Relaxed structures: Fm-3m NaBr(110) on Fd-3m ZnAl2O4(110)

2 cells of NaBr(110) on 1 of ZnAl2O4(110), with [001] along [1-10]; the film is strained by −3.2% and −3.2% in the plane and +2.6% along its normal. The learned potential PET-MAD placed the film on the substrate, for up to three pairs of terminations. DFT then relaxed up to 6 Å on each side of the interface, with the rest of the substrate held and the rest of the film rigid, and the same atoms of each slab alone.

The interface (28 Al, 18 Br, 18 Na, 56 O and 14 Zn atoms), relaxed in r2SCAN+rVV10:
134
Lattice="5.7 0 0 0 8.0611 0 0 0 53.76" pbc="T T F"
O 2.866 4.608 7.361
O 2.851 1.198 7.844
Al 2.853 3.015 7.892
Zn 2.852 5.989 8.669
O 1.526 2.832 9.118
O 4.173 2.827 9.125
O 1.37 7.19 9.115
O 4.332 7.191 9.118
Al 1.566 0.882 9.186
Al 4.135 0.881 9.19
Zn 5.697 3.913 9.25
O 0.002 0.923 10.176
Al 0.001 7.003 10.318
O 2.848 1.16 10.466
Al 2.848 3.041 10.585
O 2.85 4.896 10.623
O 0 5.151 10.624
Zn 0 1.968 11.889
O 1.558 3.135 11.93
O 4.139 3.135 11.931
Al 1.438 5.068 11.898
Al 4.261 5.068 11.897
O 1.243 6.94 11.902
O 4.456 6.94 11.903
Zn 2.85 7.971 11.968
O 2.85 4.924 13.167
O 0 5.153 13.167
Al 2.85 3.023 13.329
Al 0 7.053 13.329
O 0 0.893 13.491
O 2.85 1.122 13.491
Al 1.425 1.008 14.754
Al 4.275 1.008 14.754
O 1.587 2.908 14.754
O 4.113 2.908 14.754
Zn 0 4.03 14.754
Zn 2.85 6.046 14.754
O 1.263 7.168 14.754
O 4.437 7.168 14.754
O 0 0.893 16.017
O 2.85 1.122 16.017
Al 2.85 3.023 16.179
Al 0 7.053 16.179
O 2.85 4.924 16.341
O 0 5.153 16.341
Zn 2.85 0 17.604
Zn 0 2.015 17.604
O 1.587 3.137 17.604
O 4.113 3.137 17.604
Al 1.425 5.038 17.604
Al 4.275 5.038 17.604
O 1.263 6.939 17.604
O 4.437 6.939 17.604
O 2.85 4.924 18.867
O 0 5.153 18.867
Al 2.85 3.023 19.029
Al 0 7.053 19.029
O 0 0.893 19.191
O 2.85 1.122 19.191
Al 1.425 1.008 20.454
Al 4.275 1.008 20.454
O 1.587 2.908 20.454
O 4.113 2.908 20.454
Zn 0 4.03 20.454
Zn 2.85 6.046 20.454
O 1.263 7.168 20.454
O 4.437 7.168 20.454
O 0 0.893 21.717
O 2.85 1.122 21.717
Al 2.85 3.023 21.879
Al 0 7.053 21.879
O 2.85 4.924 22.041
O 0 5.153 22.041
Zn 2.85 7.969 23.232
Zn 0 1.991 23.317
O 1.566 3.139 23.263
O 4.134 3.138 23.263
Al 1.424 5.055 23.313
Al 4.276 5.055 23.313
O 1.243 6.93 23.314
O 4.457 6.93 23.314
Al 2.85 3.034 24.6
O 2.85 4.903 24.573
O 0 5.127 24.638
O 2.851 1.156 24.745
Al 0 7 24.875
O 0.001 0.919 24.992
Al 1.537 0.916 26.001
Al 4.164 0.916 26.002
O 1.513 2.853 26.032
O 4.188 2.853 26.032
O 1.362 7.22 26.087
O 4.338 7.22 26.087
Zn 0.001 4.068 26.262
Zn 2.85 6.007 26.306
Al 2.85 3.049 27.209
O 2.85 1.238 27.357
O 2.849 4.668 27.681
Br 5.698 4.389 28.946
Br 5.699 0.462 29.146
Na 2.85 0.24 29.297
Na 2.846 4.723 29.777
Na 5.698 2.448 31.2
Na 5.697 6.598 31.273
Br 2.848 2.471 31.405
Br 2.848 6.657 31.623
Br 5.697 0.536 33.544
Br 5.698 4.539 33.45
Na 2.847 0.589 33.62
Na 2.848 4.515 33.571
Br 2.847 2.549 35.685
Na 5.697 2.549 35.685
Br 2.847 6.579 35.685
Na 5.697 6.579 35.685
Na 2.847 0.534 37.821
Br 5.697 0.534 37.821
Na 2.847 4.564 37.821
Br 5.697 4.564 37.821
Br 2.847 2.549 39.958
Na 5.697 2.549 39.958
Br 2.847 6.579 39.958
Na 5.697 6.579 39.958
Na 2.846 0.536 42.052
Br 5.697 0.533 42.113
Na 2.846 4.566 42.052
Br 5.697 4.563 42.113
Br 2.846 2.55 44.179
Br 2.846 6.58 44.179
Na 5.696 2.552 44.327
Na 5.696 6.582 44.327
Na 2.844 0.534 46.183
Na 2.844 4.565 46.183
Br 5.697 0.533 46.433
Br 5.697 4.563 46.433

The strained slab of Fm-3m NaBr(110) alone (18 Br and 18 Na atoms), relaxed in r2SCAN+rVV10:
36
Lattice="5.7 0 0 0 8.0611 0 0 0 30.24" pbc="T T F"
Br 5.695 0.527 6.509
Br 5.695 4.558 6.509
Na 2.843 0.532 6.757
Na 2.843 4.562 6.757
Na 5.696 2.546 8.615
Na 5.696 6.577 8.615
Br 2.845 2.547 8.762
Br 2.845 6.578 8.762
Br 5.696 0.529 10.83
Br 5.696 4.56 10.83
Na 2.846 0.533 10.887
Na 2.846 4.563 10.887
Br 2.847 2.546 12.983
Na 5.697 2.546 12.983
Br 2.847 6.577 12.983
Na 5.697 6.577 12.983
Na 2.847 0.531 15.119
Br 5.697 0.531 15.119
Na 2.847 4.561 15.119
Br 5.697 4.561 15.119
Br 2.847 2.546 17.256
Na 5.697 2.546 17.256
Br 2.847 6.577 17.256
Na 5.697 6.577 17.256
Na 2.846 0.533 19.35
Na 2.846 4.563 19.35
Br 5.696 0.53 19.411
Br 5.696 4.56 19.411
Br 2.846 2.547 21.477
Br 2.846 6.577 21.477
Na 5.696 2.549 21.625
Na 5.696 6.579 21.625
Na 2.844 0.531 23.481
Na 2.844 4.562 23.481
Br 5.696 0.53 23.731
Br 5.696 4.561 23.731
